Relaxed surfaces of CdZn2BeP4 (Pc)

Miller indices refer to the conventional cell with roughly a = 5.3 Å, b = 7.0 Å, c = 7.3 Å, beta = 90.0°. A slab's termination, or an adsorbate's site, needn't be the most stable one. Unless it was free, the lattice is the bulk crystal's, which may come from another functional.

A (10-1) slab (6 Be, 6 Cd, 24 P and 12 Zn atoms), relaxed in r2SCAN with the first 18 atoms held:
48
Lattice="6.9886 0 0 0 9.0799 0 0 0 27.4837" pbc="T T F"
P 2.103 8.394 11.539
P 1.101 1.273 11.596
Cd 6.198 3.895 12.034
Zn 4.331 8.675 12.332
P 1.45 4.877 12.578
P 4.651 1.964 12.734
Be 1.05 7.179 13.108
Zn 2.5 2.824 13.239
P 4.886 5.471 13.713
P 5.888 7.431 13.771
Cd 0.79 0.972 14.208
Zn 2.657 5.753 14.506
P 5.539 1.954 14.753
P 2.338 8.122 14.908
Be 5.939 4.257 15.283
Zn 4.489 8.981 15.413
P 2.103 2.549 15.888
P 1.101 4.508 15.945
P 1.502 1.888 7.64
Cd 6.483 0.525 7.821
Zn 3.286 0.605 8.18
P 4.695 7.858 8.209
Zn 4.268 5.549 8.346
Be 0.709 3.657 8.448
P 1.937 5.348 8.649
P 5.76 3.986 9.285
P 4.868 1.994 9.455
Cd 0.936 7.372 9.593
Zn 2.511 2.395 10.043
P 5.522 7.845 10.311
P 2.605 4.695 10.685
Be 5.932 0.999 11.03
Zn 4.551 5.867 11.222
Cd 6.128 7.143 16.308
Zn 4.343 2.74 16.643
P 1.252 8.416 16.86
P 4.763 5.12 17.115
Be 1.165 1.453 17.546
Zn 2.49 5.593 17.499
P 5.934 1.644 18.124
P 5.027 8.736 18.188
P 1.517 7.25 18.801
Cd 0.622 3.85 19.043
Be 6.317 7.178 19.022
Zn 2.895 0.002 19.057
P 5.511 5.167 19.224
Zn 4.419 3.003 19.368
P 2.302 2.154 19.599

A (010) slab (4 Be, 4 Cd, 16 P and 8 Zn atoms), relaxed in r2SCAN:
32
Lattice="5.4199 0 0 0.0008 7.2855 0 0 0 26.7769" pbc="T T F"
P 0.662 2.953 7.36
P 3.684 0.545 7.482
Cd 2.67 4.363 7.782
Be 5.4 6.494 7.941
P 5.009 4.517 8.463
P 2.049 6.772 8.627
Zn 2.339 1.97 8.948
Zn 5.251 1.347 9.053
Zn 0.198 4.682 10.741
Zn 2.827 6.325 10.832
P 1.911 2.983 11.069
P 4.762 0.836 11.312
P 3.527 4.25 11.867
P 0.599 6.57 12.239
Be 5.364 2.717 12.364
Cd 2.518 1.052 12.668
Cd 2.519 4.694 14.109
Be 5.365 6.36 14.413
P 0.598 2.928 14.538
P 3.526 0.607 14.91
P 4.763 4.478 15.465
P 1.911 6.625 15.708
Zn 2.826 2.682 15.945
Zn 0.197 1.039 16.036
Zn 5.251 4.99 17.724
Zn 2.34 5.613 17.829
P 2.049 3.129 18.15
P 5.008 0.874 18.314
Be 5.399 2.851 18.836
Cd 2.669 0.721 18.995
P 3.684 4.188 19.294
P 0.662 6.595 19.417

A (10-1) slab (6 Be, 6 Cd, 24 P and 12 Zn atoms), relaxed in r2SCAN with the first 18 atoms held:
48
Lattice="6.9886 0 0 0 9.0799 0 0 0 27.7244" pbc="T T F"
Cd 6.198 0.66 11.539
Zn 4.331 5.441 11.837
P 1.45 1.642 12.083
P 4.651 7.81 12.239
Be 1.05 3.945 12.613
Zn 2.5 8.669 12.744
P 4.886 2.237 13.218
P 5.888 4.196 13.275
Cd 0.79 6.817 13.713
Zn 2.657 2.518 14.011
P 5.539 7.799 14.257
P 2.338 4.887 14.413
Be 5.939 1.022 14.787
Zn 4.489 5.747 14.918
P 1.101 1.273 15.45
P 2.103 8.394 15.392
Cd 6.198 3.895 15.888
Zn 4.331 8.675 16.186
Cd 6.561 6.701 7.32
P 1.551 8.164 7.253
P 4.737 4.955 7.5
Zn 3.326 6.766 7.608
Be 0.87 0.596 8.587
P 5.799 0.928 8.916
P 4.89 8.061 9.12
Cd 0.8 3.754 9.458
P 5.448 4.73 9.604
Zn 2.523 8.309 9.605
Zn 4.438 2.583 9.837
P 2.264 1.665 9.985
Be 5.956 6.862 10.558
P 2.096 5.12 11.136
P 1.108 7.083 11.119
P 1.47 4.885 16.471
P 4.642 1.953 16.61
Zn 2.392 2.723 16.756
Be 1.202 7.324 17.131
P 5.947 7.465 17.634
P 4.923 5.524 17.686
Zn 2.681 5.681 18.501
P 5.511 2.056 18.659
Be 6.141 4.169 18.81
Zn 4.427 8.715 18.834
P 2.274 7.956 19.04
Cd 0.676 0.739 19.14
P 1.062 4.413 19.672
Zn 3.59 2.252 19.83
P 1.579 2.622 20.689

A (11-1) slab (6 Be, 6 Cd, 24 P and 12 Zn atoms), relaxed in r2SCAN with the first 20 atoms held:
48
Lattice="8.844 0 0 -3.321 8.4508 0 0 0 25.3766" pbc="T T F"
Be 1.427 7.939 10.742
Cd 4.611 5.661 10.802
Zn -3.082 8.103 10.882
Zn -0.009 5.842 11.08
P -0.82 8.069 11.59
Cd 3.362 2.03 11.813
Zn 7.512 2.182 12.042
P 6.196 4.21 12.214
P 6.03 0.262 12.441
P 0.923 2.766 12.546
P 4.246 7.212 12.921
P 0.969 4.889 13.124
P 4.505 3.535 13.459
Be 3.086 5.451 13.697
Zn -1.511 5.581 13.779
P -1.107 7.945 13.773
Be 1.427 1.659 14.434
Cd 1.289 7.832 14.494
Zn 5.761 1.823 14.575
Zn 5.514 8.013 14.772
P 2.279 5.762 7.689
Zn 0.359 4.424 7.915
Zn 3.748 4.12 8.13
Cd 3.351 8.107 8.21
P 0.784 2.148 8.487
Zn 2.009 0.106 8.619
P 4.313 0.461 8.822
P 6.097 6.657 8.758
P -1.383 4.993 9.294
P 4.515 2.523 9.512
P 7.9 1.416 9.642
Be 6.507 3.19 9.983
P 2.203 5.764 9.968
Zn 1.654 3.402 10.268
P 8.071 1.79 15.395
Cd -0.01 4.361 15.512
Zn 4.037 4.406 15.69
P 2.715 2.471 16.022
P 2.811 6.387 16.034
P 6.309 4.85 16.13
P 4.324 1.136 16.65
P -2.315 6.941 16.887
Be 6.051 2.61 17.008
Be -0.164 7.469 17.024
Zn 4.387 7.762 17.199
P 1.115 5.785 17.339
P 7.796 1.621 17.628
Cd 1.081 3.091 17.866

A (100) slab (4 Be, 4 Cd, 16 P and 8 Zn atoms), relaxed in r2SCAN with the first 16 atoms held:
32
Lattice="6.9886 0 0 0 7.2855 0 0 0 23.9542" pbc="T T F"
P 2.338 0.633 9.731
P 4.651 4.276 9.731
Cd 0.79 2.6 10.322
Cd 6.198 6.243 10.322
Zn 4.489 1.022 10.649
Zn 2.5 4.664 10.649
P 5.539 3.063 11.344
P 1.45 6.706 11.344
P 2.103 2.863 12.61
P 4.886 6.505 12.61
Be 1.05 0.951 13.144
Be 5.939 4.594 13.144
Zn 4.331 2.615 13.414
Zn 2.657 6.258 13.414
P 5.888 0.758 13.826
P 1.101 4.4 13.826
P 2.038 2.72 6.98
P 4.951 6.363 6.98
Be 0.947 1.253 8.078
Zn 4.089 2.45 8.075
Be 6.042 4.896 8.078
Zn 2.899 6.092 8.075
P 5.789 0.704 8.297
P 1.199 4.347 8.297
P 2.232 0.602 15.237
P 4.757 4.245 15.237
Zn 4.406 1.311 15.77
Cd 0.671 2.612 15.84
Zn 2.583 4.954 15.77
Cd 6.318 6.255 15.84
P 5.452 2.987 16.955
P 1.537 6.63 16.955
